Relaxed point defects in AlMg2Ge2P5 (C2221)

Each is one defect in a periodic cell, named by the atoms that it adds and removes. Nearby atoms may have rearranged, and its site needn't be the most stable one. Unless it was free, the lattice is the bulk crystal's, which may come from another functional.

One interstitial Ge atom (Al8Ge17Mg16P40, charge +3, atomic moments summing to 0.5 μB), relaxed in r2SCAN:
81
Lattice="0 0 11.4459 0 11.3062 5.723 -13.419 2.8265 0" pbc="T T T"
P -7.91 4.161 1.413
P -13.403 4.422 1.406
P -5.411 1.286 1.489
Al -6.608 2.813 2.887
Ge -1.488 2.837 2.942
Ge -4.064 5.649 2.858
Mg -9.326 5.665 2.882
Mg -12.07 2.839 2.999
P -2.696 7.043 4.139
P -2.725 1.34 4.169
P -0.007 4.015 4.267
P -5.4 4.352 4.254
P -7.962 7.178 4.356
P -10.693 9.815 4.374
P -10.681 4.244 4.458
Ge -9.334 2.829 5.721
Mg -4.043 2.831 5.742
Ge -12.045 5.648 5.722
Al -6.74 5.647 5.729
Mg -1.318 5.633 5.688
Ge -9.355 8.453 5.709
Mg -4.079 8.454 5.721
Ge -12.055 11.117 5.683
Al -6.727 11.277 5.738
Mg -1.58 11.305 5.715
P -10.692 12.735 6.923
P -10.756 7.111 6.99
P -7.984 4.122 7.103
P -8.031 9.789 7.089
P -5.432 1.306 7.19
P -0.002 1.607 7.155
P -5.433 6.953 7.219
P -0.025 7.203 7.163
P -2.681 4.282 7.29
P -2.73 9.876 7.334
Mg -12.07 2.815 8.442
Mg -9.346 5.693 8.485
Al -6.618 2.845 8.57
Ge -1.38 2.841 8.572
Ge -4.039 5.666 8.582
Mg -12.102 8.479 8.585
Al -6.698 8.462 8.583
Ge -1.371 8.469 8.593
Ge -4.092 11.273 8.598
Mg -9.333 11.258 8.679
P -2.737 1.426 9.825
P -2.68 7.043 9.877
P -0.029 4.099 10.004
P -5.408 4.369 9.952
P -5.466 9.985 9.96
P -13.416 12.528 10.012
P -8.044 7.153 10.076
P -7.987 12.841 10.062
P -10.693 4.218 10.249
P -10.752 9.851 10.174
Ge -12.217 2.825 11.445
Mg -4.082 2.838 11.447
Al -6.723 5.678 11.426
Mg -4.066 8.481 11.425
Ge -12.043 11.308 11.443
Al -6.762 11.307 11.443
Mg -1.292 11.305 11.446
Ge -9.135 2.826 11.452
Mg -1.324 5.673 11.474
Ge -12.057 5.84 11.486
Ge -9.358 8.5 11.453
P -10.679 12.717 12.705
P -10.692 7.142 12.794
P -7.972 9.773 12.816
P -5.409 6.96 12.926
P 0.001 7.279 12.894
P -2.7 4.257 13.018
P -2.722 9.956 12.99
Ge -1.483 8.457 14.213
Mg -12.164 8.475 14.308
Al -6.643 8.476 14.306
Mg -9.332 11.294 14.288
Ge -4.089 11.316 14.288
P -5.411 10 15.679
P -13.398 12.534 15.752
P -7.92 12.798 15.763

One interstitial Ge atom (Al8Ge17Mg16P40, charge +1, atomic moments summing to 0.5 μB), loosely relaxed in r2SCAN:
81
Lattice="0 0 11.4459 0 11.3062 5.723 -13.419 2.8265 0" pbc="T T T"
P -7.981 4.118 1.348
P -0.011 1.702 1.4
P -5.424 1.282 1.502
Mg -12.14 2.895 2.849
Al -6.668 2.818 2.85
Mg -9.355 5.62 2.853
Ge -4.065 5.674 2.855
Ge -1.612 2.582 3.08
P -0.035 4.014 4.224
P -5.437 4.366 4.204
P -2.693 7.031 4.156
P -8.038 7.192 4.331
P -2.931 1.269 4.404
P -10.727 4.217 4.436
P -10.678 9.95 4.481
Ge -9.366 2.817 5.707
Ge -12.04 5.657 5.706
Al -6.76 5.672 5.669
Mg -1.287 5.651 5.693
Ge -9.362 8.504 5.738
Mg -4.021 8.491 5.742
Ge -12.055 11.348 5.747
Al -6.721 11.262 5.735
Mg -1.325 11.371 5.717
Mg -4.197 2.89 5.827
P -7.94 4.108 7.033
P -10.752 7.119 6.995
P -10.745 12.81 7.012
P -0.011 7.26 7.146
P -7.995 9.782 7.116
P -5.475 1.263 7.243
P -0.007 1.622 7.15
P -5.452 6.967 7.177
P -2.688 4.289 7.287
P -2.69 9.986 7.307
Mg -12.137 2.778 8.519
Mg -9.264 5.695 8.456
Ge -4.082 5.668 8.542
Al -6.665 2.821 8.594
Ge -1.405 2.828 8.583
Mg -12.142 8.485 8.595
Al -6.69 8.458 8.589
Ge -1.377 8.516 8.555
Mg -9.39 11.327 8.562
Ge -4.12 11.263 8.63
P -2.723 1.388 9.849
P -2.77 7.117 9.804
P -10.483 4.054 9.895
P -5.417 4.359 9.941
P -0.002 9.724 9.992
P -5.496 9.975 9.97
P -13.393 6.833 10.053
P -8.007 7.159 10.069
P -10.733 9.861 10.131
P -8.008 12.826 10.051
Ge -11.821 5.379 11.187
Ge -9.298 2.77 11.418
Mg -4.09 2.801 11.429
Al -6.75 5.651 11.432
Mg -1.467 5.766 11.356
Ge -9.372 8.484 11.42
Ge -12.045 11.299 11.413
Al -6.8 11.303 11.445
Mg -4.09 8.512 11.455
Mg -1.295 11.262 11.498
P -10.703 6.982 12.632
P -10.73 12.727 12.705
Ge -0.007 4.135 12.846
P -8.019 9.77 12.822
P -5.436 6.965 12.921
P -13.412 10.05 12.879
P -2.686 9.885 13.035
P -2.737 4.177 13.08
Al -6.674 8.48 14.309
Ge -1.368 8.473 14.341
Mg -9.34 11.342 14.293
Ge -4.062 11.276 14.3
Mg -11.952 8.57 14.374
P -5.406 9.969 15.687
P -0.014 9.74 15.759
P -7.928 12.784 15.803

P in place of one Mg atom (Al8Ge16Mg15P41, charge +3), relaxed in r2SCAN:
80
Lattice="0 0 11.4459 0 11.3062 5.723 -13.419 2.8265 0" pbc="T T T"
P -8.026 4.123 1.383
P -13.415 4.392 1.378
P -5.398 1.305 1.49
Al -6.677 2.812 2.847
Ge -1.27 2.835 2.808
Ge -4.097 5.735 2.799
Mg -12.103 2.823 2.856
Mg -9.344 5.634 2.921
P -2.667 1.467 4.074
P -2.732 7.029 4.124
P -5.383 4.341 4.168
P -0.004 4.077 4.294
P -7.962 7.172 4.384
P -10.719 9.848 4.421
P -10.763 4.2 4.457
Ge -9.388 2.783 5.708
Mg -4.057 2.831 5.702
Al -6.712 5.629 5.723
Mg -1.347 5.65 5.718
Ge -12.039 5.675 5.738
Ge -9.349 8.479 5.729
Mg -4.079 8.473 5.736
Mg -1.271 11.18 5.682
Ge -12.04 11.266 5.699
Al -6.76 11.331 5.715
P -10.722 7.098 7.019
P -10.77 12.75 6.973
P -7.994 4.098 7.065
P -0.003 7.215 7.144
P -7.978 9.79 7.087
P -5.407 1.303 7.193
P -2.725 4.28 7.32
P -13.405 4.531 7.263
P -5.388 6.942 7.265
P -2.667 9.832 7.347
Mg -9.359 11.328 8.536
Mg -12.127 2.823 8.58
Al -6.691 2.797 8.561
Ge -1.47 2.862 8.632
Mg -9.337 5.646 8.557
Ge -4.094 5.567 8.646
Mg -12.082 8.512 8.571
Al -6.662 8.489 8.587
Ge -1.268 8.469 8.619
Ge -4.014 11.304 8.569
P -2.679 1.346 9.907
P -5.386 10.003 9.94
P -5.484 4.309 9.983
P -2.617 6.92 10.044
P -10.771 4.264 10.128
P -7.997 7.182 10.06
P -0.003 9.738 10.057
P -10.685 9.854 10.125
P -7.995 12.811 10.057
P -0.108 4.233 10.158
Mg -4.087 2.788 11.387
Ge -9.405 2.856 11.436
Al -6.808 5.646 11.448
P -1.347 5.651 11.443
Ge -9.335 8.485 11.443
Ge -12.025 11.266 11.359
Al -6.74 11.297 11.435
Ge -12.012 5.688 11.527
Mg -4.087 8.515 11.496
Mg -1.28 11.425 11.474
P -0.113 7.063 12.732
P -10.775 12.699 12.743
P -2.621 4.388 12.838
P -10.672 7.106 12.766
P -7.984 9.791 12.818
P -5.481 6.991 12.9
P -2.683 9.957 12.978
Mg -12.082 8.434 14.318
Ge -1.476 8.438 14.253
Al -6.678 8.501 14.331
Mg -9.359 11.302 14.308
Ge -4.058 11.308 14.3
P -13.4 12.414 15.617
P -5.414 10.02 15.69
P -8.028 12.849 15.792

P in place of one Mg atom (Al8Ge16Mg15P41, charge +1), loosely relaxed in r2SCAN:
80
Lattice="0 0 11.4459 0 11.3062 5.723 -13.419 2.8265 0" pbc="T T T"
P -8.011 4.145 1.384
P -5.409 1.323 1.503
P -0.025 1.557 1.454
Mg -12.047 2.841 2.846
Ge -4.017 5.582 2.84
Al -6.684 2.816 2.863
Mg -9.358 5.649 2.91
Ge -1.375 2.689 3.007
P -5.407 4.308 4.226
P -2.733 6.998 4.156
P -2.699 1.266 4.261
P -13.408 6.825 4.336
P -7.956 7.164 4.366
P -10.739 9.819 4.355
P -10.726 4.209 4.485
Ge -12.016 11.278 5.637
Mg -1.224 11.287 5.606
Ge -9.379 2.772 5.733
Mg -4.058 2.796 5.736
Al -6.729 5.621 5.735
Mg -1.287 5.649 5.713
Ge -9.358 8.482 5.701
Mg -4.08 8.49 5.71
Al -6.76 11.347 5.718
Ge -12.022 5.665 5.783
P -10.741 12.743 6.946
P -10.72 7.125 7.039
P -8.003 4.102 7.111
P -7.989 9.793 7.073
P -13.391 10.112 7.092
P -5.437 1.294 7.217
P -5.404 6.955 7.235
P -2.693 10 7.187
P -2.718 4.306 7.284
P -13.406 4.523 7.29
Ge -1.313 8.618 8.432
Mg -9.371 11.317 8.535
Mg -12.098 2.824 8.582
Al -6.643 2.837 8.604
Ge -1.467 2.912 8.637
Mg -9.379 5.647 8.595
Ge -4.021 5.673 8.617
Mg -12.145 8.537 8.576
Al -6.69 8.466 8.575
Ge -4.037 11.296 8.578
P -2.496 7.118 9.792
P -2.703 1.398 9.891
P -5.412 9.968 9.92
P -5.37 4.351 10.001
P -13.414 12.594 9.984
P -7.993 7.154 10.08
P -10.691 9.841 10.118
P -8.002 12.8 10.063
P -10.828 4.289 10.177
P -0.162 4.292 10.164
Ge -12.092 11.242 11.322
Ge -9.401 2.885 11.435
P -1.549 5.722 11.354
Ge -9.352 8.468 11.448
Mg -4.016 8.46 11.402
Al -6.732 11.279 11.428
Mg -3.978 2.855 11.524
Al -6.735 5.651 11.462
Ge -12.125 5.737 11.565
Mg -1.224 11.309 11.562
P -0.193 7.046 12.639
P -10.799 12.678 12.715
P -10.71 7.117 12.781
P -7.965 9.762 12.809
P -5.361 6.936 12.919
P -2.709 9.908 13.002
P -2.488 4.208 13.103
Ge -1.48 8.384 14.248
Mg -12.219 8.42 14.269
Al -6.629 8.459 14.301
Mg -9.35 11.294 14.282
Ge -4.056 11.31 14.304
P -13.408 12.424 15.587
P -5.437 10.027 15.675
P -8.026 12.869 15.785

P in place of one Mg atom (Al8Ge16Mg15P41, charge +2, atomic moments summing to 0.5 μB), relaxed in r2SCAN:
80
Lattice="0 0 11.4459 0 11.3062 5.723 -13.419 2.8265 0" pbc="T T T"
P -0.004 1.557 1.414
P -8.018 4.134 1.38
P -5.408 1.314 1.498
Ge -4.06 5.664 2.82
Mg -12.08 2.825 2.86
Al -6.683 2.816 2.854
Ge -1.311 2.763 2.902
Mg -9.351 5.638 2.915
P -2.728 7.013 4.138
P -2.676 1.369 4.163
P -5.395 4.327 4.196
P -13.414 6.869 4.315
P -7.963 7.168 4.373
P -10.723 9.84 4.394
P -10.747 4.206 4.472
Mg -1.249 11.237 5.64
Ge -9.389 2.776 5.721
Mg -4.054 2.814 5.716
Al -6.722 5.627 5.727
Mg -1.316 5.651 5.718
Ge -9.355 8.481 5.717
Mg -4.077 8.485 5.72
Ge -12.03 11.273 5.674
Al -6.76 11.338 5.715
Ge -12.03 5.674 5.763
P -10.723 7.115 7.033
P -10.757 12.747 6.964
P -8.002 4.1 7.083
P -7.983 9.791 7.079
P -13.411 10.079 7.122
P -5.42 1.3 7.202
P -5.398 6.952 7.244
P -2.722 4.293 7.301
P -13.408 4.53 7.277
P -2.681 9.928 7.258
Ge -1.313 8.537 8.524
Mg -9.362 11.324 8.535
Mg -12.116 2.824 8.58
Al -6.666 2.821 8.579
Ge -1.466 2.894 8.638
Mg -9.357 5.647 8.575
Ge -4.056 5.629 8.627
Mg -12.119 8.526 8.579
Al -6.672 8.482 8.579
Ge -4.026 11.303 8.571
P -2.69 1.373 9.894
P -2.572 7.033 9.901
P -5.398 9.99 9.931
P -5.426 4.336 9.987
P -0.01 9.743 10.019
P -7.993 7.173 10.066
P -10.688 9.85 10.119
P -8 12.81 10.061
P -10.793 4.271 10.151
P -0.127 4.256 10.18
Ge -12.064 11.25 11.341
Mg -4.05 2.811 11.441
Ge -9.402 2.865 11.436
Al -6.774 5.649 11.45
P -1.437 5.654 11.441
Ge -9.339 8.482 11.442
Mg -4.052 8.487 11.444
Al -6.737 11.292 11.43
Ge -12.055 5.705 11.544
Mg -1.254 11.367 11.517
P -0.136 7.045 12.707
P -10.793 12.686 12.729
P -10.681 7.11 12.769
P -7.973 9.779 12.813
P -5.424 6.962 12.907
P -2.576 4.27 12.982
P -2.696 9.931 12.988
Ge -1.473 8.411 14.247
Mg -12.126 8.426 14.305
Al -6.656 8.48 14.315
Mg -9.354 11.302 14.294
Ge -4.057 11.308 14.301
P -13.404 12.419 15.604
P -5.426 10.022 15.681
P -8.023 12.861 15.787

P in place of one Al atom (Al7Ge16Mg16P41, charge +1, atomic moments summing to 0.5 μB), loosely relaxed in r2SCAN:
80
Lattice="0 0 11.4459 0 11.3062 5.723 -13.419 2.8265 0" pbc="T T T"
P -7.957 4.092 1.426
P -13.409 4.415 1.43
P -5.423 1.276 1.485
Ge -4.054 5.585 2.829
Mg -12.099 2.827 2.862
Al -6.634 2.766 2.904
Ge -1.353 2.814 2.871
Mg -9.37 5.652 2.875
P -2.739 7.039 4.095
P -2.683 1.385 4.156
P -5.421 4.335 4.238
P -0.01 4.069 4.307
P -7.991 7.166 4.35
P -10.727 4.214 4.441
P -10.723 9.872 4.431
Ge -9.372 2.829 5.731
Mg -4.046 2.819 5.736
Ge -12.049 5.657 5.733
Al -6.745 5.653 5.722
Mg -1.368 5.655 5.715
Ge -9.37 8.481 5.715
Mg -4.047 8.487 5.709
Ge -12.052 11.311 5.711
Al -6.754 11.292 5.706
Mg -1.324 11.32 5.722
P -10.717 7.098 7.017
P -10.719 12.75 7.01
P -7.989 4.142 7.095
P -0.009 7.237 7.13
P -8.002 9.792 7.078
P -5.436 1.325 7.236
P -0.01 1.593 7.159
P -5.419 6.97 7.205
P -2.737 4.274 7.339
P -2.689 9.916 7.295
Al -6.628 8.537 8.545
Mg -12.111 2.826 8.585
Al -6.7 2.848 8.607
Ge -1.378 2.828 8.593
Mg -9.367 5.648 8.579
Ge -4.051 5.719 8.613
Mg -12.117 8.48 8.574
Ge -1.346 8.49 8.57
Mg -9.367 11.303 8.581
Ge -4.032 11.306 8.584
P -2.724 1.404 9.874
P -2.659 7.065 9.882
P -13.411 6.88 10.011
P -7.95 7.207 10.026
P -5.423 10.032 9.963
P -13.399 12.536 10.012
P -5.458 4.441 10.058
P -10.717 9.852 10.149
P -8.014 12.818 10.09
P -10.714 4.214 10.158
Ge -9.357 2.829 11.446
Ge -12.041 5.648 11.445
P -6.808 5.657 11.442
Mg -1.285 5.651 11.443
Ge -9.361 8.47 11.447
Mg -4.054 8.49 11.402
Ge -12.036 11.295 11.449
Mg -1.306 11.289 11.45
Mg -4.061 2.82 11.488
Al -6.759 11.321 11.462
P -10.715 7.082 12.734
P -10.725 12.744 12.736
P -5.454 6.872 12.829
P -7.994 9.776 12.811
P -13.409 10.064 12.881
P -2.662 4.244 13.003
P -2.718 9.904 13.015
Mg -12.103 8.473 14.316
Al -6.699 8.456 14.285
Ge -1.368 8.477 14.294
Mg -9.366 11.307 14.306
Ge -4.061 11.305 14.305
P -0.017 9.723 15.735
P -5.435 9.98 15.652
P -7.993 12.834 15.801

Mg in place of one P atom (Al8Ge16Mg17P39, charge +1), loosely relaxed in r2SCAN:
80
Lattice="0 0 11.4459 0 11.3062 5.723 -13.419 2.8265 0" pbc="T T T"
P -7.984 4.122 1.373
P -5.425 1.284 1.513
Mg -12.308 3.098 2.662
Al -6.653 2.839 2.869
Mg -9.34 5.688 2.853
Ge -4.043 5.685 2.856
Ge -1.397 2.562 2.988
P -2.65 7.039 4.147
P -5.401 4.374 4.224
P -2.846 1.364 4.328
P -0.018 3.986 4.262
P -10.769 4.237 4.365
P -7.986 7.196 4.366
P -10.754 9.848 4.43
Mg -1.543 10.88 5.46
Ge -9.374 2.838 5.65
Mg -1.284 5.604 5.696
Ge -12.034 5.665 5.71
Al -6.733 5.667 5.704
Ge -9.377 8.49 5.725
Ge -12.034 11.285 5.75
Al -6.745 11.281 5.749
Mg -4.136 2.882 5.82
Mg -4.024 8.439 5.768
P -7.969 4.118 7.031
P -10.732 7.099 7.015
P -10.82 12.858 7.002
P -13.4 4.411 7.138
P -8.033 9.807 7.113
P -5.431 6.966 7.227
P -0.018 7.225 7.155
P -5.423 1.295 7.293
P -2.687 4.293 7.325
P -2.691 9.93 7.383
Ge -1.304 2.865 8.549
Mg -9.258 5.702 8.509
Al -6.701 2.826 8.6
Mg -12.029 2.867 8.556
Ge -4.055 5.678 8.61
Mg -12.099 8.486 8.616
Al -6.684 8.503 8.595
Ge -1.341 8.467 8.619
Mg -9.415 11.385 8.563
Ge -4.085 11.317 8.657
P -2.688 7.051 9.91
P -13.395 12.628 9.941
P -2.639 1.492 9.958
P -10.519 4.192 10.031
P -5.464 4.379 9.951
P -5.448 9.995 9.984
P -13.33 6.794 10.081
P -7.989 7.208 10.079
P -10.714 9.9 10.141
P -7.97 12.827 10.062
Ge -9.32 2.798 11.415
Mg -1.287 5.661 11.445
Ge -9.366 8.497 11.445
Ge -12.028 11.367 11.391
Mg -4.181 2.91 11.514
Ge -11.834 5.354 11.528
Al -6.776 5.677 11.454
Mg -4.05 8.514 11.476
Al -6.756 11.31 11.478
Mg -1.32 11.287 11.467
Mg -1.059 2.561 11.849
P -10.713 7.073 12.695
P -10.704 12.77 12.689
P -7.998 9.793 12.84
P -13.381 10.088 12.814
P -5.422 6.974 12.932
P -2.639 4.216 13.108
P -2.671 9.937 13.081
Mg -12.129 8.426 14.273
Ge -1.33 8.441 14.275
Al -6.66 8.489 14.319
Mg -9.396 11.309 14.303
Ge -4.051 11.288 14.378
P -13.307 12.484 15.647
P -5.391 9.972 15.74
P -7.972 12.776 15.804

Mg in place of one P atom (Al8Ge16Mg17P39, charge +3), loosely relaxed in r2SCAN:
80
Lattice="0 0 11.4459 0 11.3062 5.723 -13.419 2.8265 0" pbc="T T T"
P -8.039 4.182 1.269
P -5.446 1.339 1.481
P -0.131 1.493 1.534
Mg -12.093 2.761 2.885
Al -6.678 2.827 2.87
Ge -1.472 2.864 2.895
Ge -4.081 5.691 2.875
Mg -8.805 5.254 3.421
P -2.764 1.443 4.203
P -5.536 4.426 4.216
P -13.326 6.905 4.153
P -2.712 7.046 4.177
P -7.946 7.296 4.425
P -10.719 9.863 4.426
P -10.755 4.189 4.457
Mg -1.238 5.651 5.649
Mg -1.395 11.252 5.642
Mg -4.159 2.893 5.724
Ge -12.054 5.692 5.693
Mg -4.045 8.521 5.739
Ge -12.085 11.271 5.703
Al -6.768 11.32 5.74
Ge -9.401 2.82 5.772
Al -6.74 5.737 5.808
Ge -9.39 8.53 5.763
P -10.765 7.129 7.003
P -10.762 12.694 7.009
P -0.023 1.64 7.105
P -8.007 4.154 7.11
P -8.019 9.82 7.13
P -5.434 1.322 7.226
P -2.708 4.325 7.225
P -0.008 7.235 7.169
P -5.415 7.02 7.27
P -2.703 9.965 7.341
Mg -12.201 2.818 8.503
Ge -1.452 2.841 8.486
Mg -9.376 5.713 8.519
Al -6.657 2.858 8.585
Ge -4.015 5.701 8.58
Mg -12.113 8.492 8.627
Al -6.684 8.535 8.605
Ge -1.364 8.497 8.591
Mg -9.397 11.292 8.632
Ge -4.085 11.349 8.608
P -2.706 1.426 9.832
P -5.388 4.379 9.926
P -2.675 7.071 9.881
P -0.099 4.057 10
P -0.019 9.724 10.039
P -5.448 10.038 9.984
P -8.042 12.87 10.068
P -10.785 4.231 10.167
P -8.065 7.232 10.152
P -10.749 9.86 10.239
Ge -12.478 5.375 11.318
Ge -9.421 2.731 11.433
Mg -4.062 2.841 11.432
Al -6.641 5.718 11.394
Mg -4.042 8.519 11.443
Mg -1.349 11.325 11.435
Al -6.761 11.369 11.437
Mg -1.352 5.677 11.481
Ge -12.079 11.319 11.466
Ge -9.436 8.581 11.659
Mg -9.695 5.944 11.77
P -10.744 12.739 12.769
P -5.425 7.006 12.945
P -7.956 9.873 12.87
P -13.376 10.026 12.889
P -2.75 4.289 13.029
P -2.664 9.909 13.027
Mg -11.919 8.443 14.187
Ge -1.366 8.438 14.32
Al -6.632 8.548 14.324
Mg -9.366 11.342 14.344
Ge -4.043 11.308 14.292
P -0.004 9.704 15.729
P -5.401 10.05 15.708
P -7.984 12.855 15.794

Mg in place of one P atom (Al8Ge16Mg17P39, charge +5), relaxed in r2SCAN:
80
Lattice="0 0 11.4459 0 11.3062 5.723 -13.419 2.8265 0" pbc="T T T"
P -8.003 4.156 1.361
P -5.434 1.289 1.5
P -0.08 1.485 1.51
Mg -12.088 2.779 2.897
Al -6.669 2.821 2.854
Ge -1.461 2.817 2.876
Ge -4.054 5.627 2.887
Mg -9.208 5.472 3.087
Mg -12.667 9.017 3.41
P -2.695 1.369 4.184
P -5.449 4.346 4.238
P -13.358 6.816 4.202
P -2.603 6.961 4.153
P -7.983 7.211 4.326
P -10.763 4.168 4.476
P -10.669 9.918 4.457
Mg -1.316 11.196 5.611
Ge -9.34 2.831 5.739
Mg -4.093 2.816 5.702
Ge -12.038 5.649 5.723
Al -6.761 5.657 5.713
Ge -9.353 8.473 5.708
Mg -3.959 8.46 5.726
Al -6.735 11.284 5.74
Mg -1.271 5.538 5.77
Ge -12.003 11.307 5.762
P -10.707 7.083 6.969
P -10.731 12.767 7.03
P -7.984 4.137 7.105
P -8.003 9.761 7.091
P -5.399 1.309 7.247
P -0.002 1.629 7.171
P -5.419 6.97 7.165
P -13.396 10.056 7.152
P -2.753 4.275 7.282
P -2.645 9.946 7.311
Ge -1.506 2.786 8.492
Mg -9.359 5.682 8.538
Mg -12.081 8.434 8.498
Al -6.604 8.512 8.532
Mg -9.329 11.316 8.521
Mg -12.111 2.848 8.56
Al -6.657 2.841 8.598
Ge -4.101 5.674 8.559
Ge -1.352 8.47 8.568
Ge -4.042 11.315 8.582
P -2.744 7.079 9.8
P -2.692 1.382 9.882
P -5.408 10.017 9.946
P -0.022 4.013 10.022
P -5.415 4.363 9.951
P -13.409 12.524 10.01
P -7.918 7.148 10.075
P -8.024 12.824 10.064
P -10.669 4.231 10.184
P -10.703 9.762 10.28
Ge -12.352 5.253 11.285
Ge -8.861 8.804 11.273
Mg -4.105 2.794 11.44
Mg -1.584 5.608 11.363
Mg -4.051 8.497 11.429
Al -6.665 11.402 11.395
Ge -9.329 2.784 11.471
Al -6.673 5.639 11.492
Mg -1.28 11.301 11.458
Ge -12.005 11.41 11.46
Mg -12.048 8.152 11.733
P -0.036 7.207 12.703
P -10.69 12.772 12.767
P -5.359 6.958 12.947
P -7.836 9.886 12.918
P -2.748 4.225 13.031
P -2.679 9.915 13.009
Ge -1.417 8.468 14.306
Ge -4.042 11.286 14.319
Mg -9.346 11.366 14.339
Al -6.541 8.456 14.352
P -5.361 9.99 15.728
P -13.345 12.469 15.671
P -7.955 12.831 15.815

Mg in place of one P atom (Al8Ge16Mg17P39, charge -1), loosely relaxed in r2SCAN:
80
Lattice="0 0 11.4459 0 11.3062 5.723 -13.419 2.8265 0" pbc="T T T"
P -8 4.127 1.371
P -5.42 1.292 1.506
Mg -12.478 3.26 2.409
Ge -4.045 5.641 2.841
Al -6.67 2.833 2.855
Mg -9.361 5.688 2.868
Ge -1.306 2.65 3.065
P -2.67 7.006 4.137
P -5.415 4.354 4.224
P -2.807 1.365 4.317
P -10.87 4.248 4.323
P -0.007 4.115 4.374
P -7.981 7.193 4.359
P -10.73 9.862 4.43
Ge -9.446 2.86 5.612
Ge -12.044 5.693 5.742
Al -6.743 5.657 5.702
Mg -4.051 8.441 5.709
Ge -9.369 8.489 5.725
Mg -1.293 10.984 5.703
Ge -12.047 11.288 5.732
Al -6.718 11.281 5.722
Mg -4.114 2.868 5.804
Mg -1.338 5.646 5.794
P -8.022 4.132 7.004
P -10.716 7.113 7.044
P -10.844 12.875 6.996
P -8.015 9.814 7.098
P -5.498 1.331 7.2
P -13.41 4.414 7.163
P -5.432 6.945 7.216
P -0.006 7.23 7.196
P -2.685 4.232 7.383
P -2.748 9.85 7.356
Mg -9.257 5.71 8.534
Mg -9.458 11.379 8.514
Al -6.723 2.832 8.55
Mg -12.071 2.857 8.601
Ge -4.058 5.655 8.613
Al -6.662 8.511 8.578
Ge -1.354 8.485 8.639
Ge -4.05 11.318 8.63
Ge -1.322 2.779 8.663
Mg -12.129 8.442 8.671
P -2.684 7.021 9.924
P -13.362 12.676 9.892
P -2.595 1.311 10.02
P -10.528 4.201 10.046
P -5.464 4.343 9.954
P -5.445 10.021 9.966
P -8.047 12.841 10.011
P -7.963 7.226 10.081
P -10.708 9.903 10.13
P -13.314 6.72 10.167
Ge -9.326 2.788 11.408
Ge -12.051 11.376 11.361
Al -6.781 11.363 11.42
Mg -4.096 2.835 11.467
Mg -1.299 5.597 11.457
Al -6.77 5.663 11.453
Mg -4.064 8.504 11.459
Ge -9.318 8.553 11.454
Mg -1.298 11.269 11.468
Ge -11.752 5.376 11.631
Mg -0.939 2.393 11.964
P -10.632 7.153 12.709
P -10.734 12.777 12.686
P -7.949 9.838 12.823
P -13.393 10.069 12.78
P -5.425 6.96 12.933
P -2.687 9.904 13.04
P -2.643 4.183 13.104
Ge -1.357 8.419 14.253
Mg -12.111 8.454 14.275
Al -6.649 8.504 14.311
Mg -9.385 11.323 14.283
Ge -4.055 11.35 14.305
P -13.367 12.452 15.644
P -5.39 9.991 15.688
P -7.963 12.784 15.791

Mg in place of one P atom (Al8Ge16Mg17P39, charge +2, atomic moments summing to 0.5 μB), loosely relaxed in r2SCAN:
80
Lattice="0 0 11.4459 0 11.3062 5.723 -13.419 2.8265 0" pbc="T T T"
P -8.05 4.193 1.276
P -5.449 1.343 1.484
P -0.203 1.467 1.478
Mg -12.145 2.791 2.841
Al -6.684 2.844 2.869
Ge -1.452 2.818 2.895
Ge -4.065 5.678 2.871
Mg -8.876 5.288 3.396
P -13.32 6.898 4.139
P -2.773 1.424 4.21
P -5.518 4.418 4.224
P -2.704 7.043 4.172
P -7.948 7.294 4.419
P -10.74 9.835 4.401
P -10.778 4.172 4.455
Mg -1.224 5.643 5.641
Mg -1.418 11.234 5.639
Mg -4.131 2.897 5.729
Ge -12.059 5.693 5.696
Mg -4.063 8.495 5.737
Ge -12.086 11.267 5.693
Al -6.766 11.329 5.735
Ge -9.411 2.816 5.771
Al -6.751 5.72 5.8
Ge -9.398 8.529 5.758
P -10.759 7.123 7.009
P -10.764 12.698 6.999
P -0.03 1.636 7.102
P -8.019 4.151 7.114
P -8.02 9.824 7.119
P -5.42 1.336 7.223
P -2.688 4.323 7.233
P -0.001 7.227 7.168
P -5.434 7.005 7.269
P -2.726 9.93 7.328
Ge -1.425 2.846 8.52
Mg -12.186 2.851 8.537
Al -6.66 2.855 8.586
Mg -9.404 5.685 8.557
Ge -4.019 5.689 8.574
Mg -12.113 8.487 8.648
Al -6.697 8.532 8.605
Ge -1.37 8.488 8.585
Mg -9.404 11.301 8.623
Ge -4.081 11.338 8.598
P -2.708 1.419 9.832
P -5.392 4.375 9.935
P -2.691 7.069 9.877
P -0.073 4.047 10.005
P -0.018 9.718 10.027
P -5.454 10.04 9.976
P -8.043 12.875 10.065
P -10.815 4.237 10.189
P -8.067 7.245 10.163
P -10.726 9.863 10.246
Ge -9.442 2.759 11.411
Mg -4.047 2.839 11.438
Al -6.647 5.724 11.399
Mg -4.05 8.519 11.436
Mg -1.342 11.314 11.432
Al -6.744 11.39 11.431
Ge -12.347 5.588 11.531
Mg -1.349 5.658 11.45
Ge -12.076 11.317 11.46
Ge -9.412 8.613 11.708
Mg -9.71 5.969 11.761
P -10.759 12.744 12.773
P -5.417 7.004 12.949
P -7.915 9.914 12.881
P -13.369 10.004 12.872
P -2.73 4.276 13.037
P -2.665 9.898 13.021
Mg -11.88 8.368 14.101
Ge -1.353 8.423 14.306
Al -6.621 8.555 14.328
Mg -9.376 11.343 14.349
Ge -4.035 11.312 14.286
P -0.01 9.698 15.719
P -5.39 10.054 15.709
P -7.991 12.86 15.797
